Relaxed structures: ZrNCl on SnSe2

In the stack, the two sheets are strained by up to about 3% to share a cell.

The stack (Cl26N26Se24Sn12Zr26), relaxed in r2SCAN+rVV10:
114
Lattice="13.1162 0 0 6.5581 11.3589 0 0 0 26.856" pbc="T T F"
Se 8.742 -0.001 6.988
Se 5.465 1.892 6.989
Se 12.023 1.894 6.986
Se 2.187 3.787 6.988
Se 8.744 3.787 6.989
Se 5.465 5.68 6.99
Se 12.024 5.682 6.988
Se 8.745 7.572 6.989
Se 15.301 7.574 6.988
Se 5.464 9.465 6.988
Se 12.024 9.465 6.988
Se 8.745 11.357 6.987
Sn 0 -0.001 8.575
Sn 6.559 -0.001 8.581
Sn 3.281 1.893 8.579
Sn 9.836 1.893 8.578
Sn 6.558 3.786 8.583
Sn 13.116 3.788 8.577
Sn 3.278 5.68 8.581
Sn 9.837 5.681 8.581
Sn 6.558 7.572 8.581
Sn 13.116 7.573 8.581
Sn 9.838 9.466 8.58
Sn 16.394 9.465 8.579
Se 10.925 0.006 10.165
Se 1.096 1.889 10.163
Se 7.651 1.898 10.175
Se 4.375 3.783 10.175
Se 10.935 3.791 10.168
Se 7.65 5.68 10.177
Se 14.216 5.679 10.173
Se 10.932 7.572 10.177
Se 17.485 7.574 10.175
Se 7.645 9.461 10.169
Se 14.207 9.469 10.177
Se 10.929 11.353 10.174
Cl 7.878 0.457 13.643
Cl 4.346 1.343 13.644
Cl 6.867 3.956 13.638
Cl 3.334 4.832 13.642
Cl 12.915 5.703 13.645
Cl 9.39 6.578 13.64
Cl 5.866 7.452 13.642
Cl 15.445 8.322 13.64
Cl 11.915 9.2 13.638
Cl 13.927 2.212 13.66
Cl 10.395 3.076 13.652
Cl 8.386 10.078 13.652
Cl 17.972 10.941 13.657
Zr 2.33 0.754 15.441
Zr 11.913 1.627 15.442
Zr 8.381 2.499 15.438
Zr 4.85 3.374 15.437
Zr 14.434 4.249 15.439
Zr 10.903 5.122 15.438
Zr 7.372 5.994 15.436
Zr 16.957 6.869 15.437
Zr 13.427 7.743 15.437
Zr 9.894 8.616 15.438
Zr 6.363 9.489 15.44
Zr 15.949 10.363 15.438
Zr 12.418 11.236 15.438
N 0.311 0.17 15.887
N 9.894 1.042 15.885
N 6.364 1.917 15.884
N 2.833 2.793 15.885
N 12.416 3.667 15.886
N 8.885 4.539 15.884
N 5.354 5.413 15.884
N 14.94 6.287 15.885
N 11.408 7.161 15.884
N 7.877 8.033 15.884
N 17.461 8.906 15.885
N 13.931 9.78 15.884
N 10.401 10.655 15.884
N 2.329 0.753 17.594
N 11.913 1.627 17.594
N 8.382 2.5 17.593
N 4.851 3.374 17.593
N 14.435 4.248 17.594
N 10.903 5.122 17.593
N 7.372 5.995 17.593
N 16.957 6.868 17.594
N 13.426 7.742 17.593
N 9.895 8.617 17.593
N 6.363 9.49 17.594
N 15.949 10.364 17.594
N 12.418 11.237 17.593
Zr 0.31 0.169 18.04
Zr 9.894 1.044 18.041
Zr 6.363 1.918 18.039
Zr 2.832 2.792 18.04
Zr 12.417 3.666 18.041
Zr 8.886 4.539 18.04
Zr 5.355 5.413 18.041
Zr 14.94 6.286 18.041
Zr 11.409 7.161 18.04
Zr 7.877 8.032 18.04
Zr 17.461 8.907 18.042
Zr 13.931 9.782 18.04
Zr 10.4 10.655 18.04
Cl 7.877 0.46 19.835
Cl 4.347 1.335 19.833
Cl 13.932 2.209 19.835
Cl 10.399 3.082 19.835
Cl 6.867 3.956 19.835
Cl 3.336 4.829 19.834
Cl 12.922 5.705 19.835
Cl 9.39 6.578 19.835
Cl 5.86 7.45 19.834
Cl 15.444 8.326 19.834
Cl 11.913 9.198 19.833
Cl 8.38 10.073 19.833
Cl 17.967 10.945 19.835
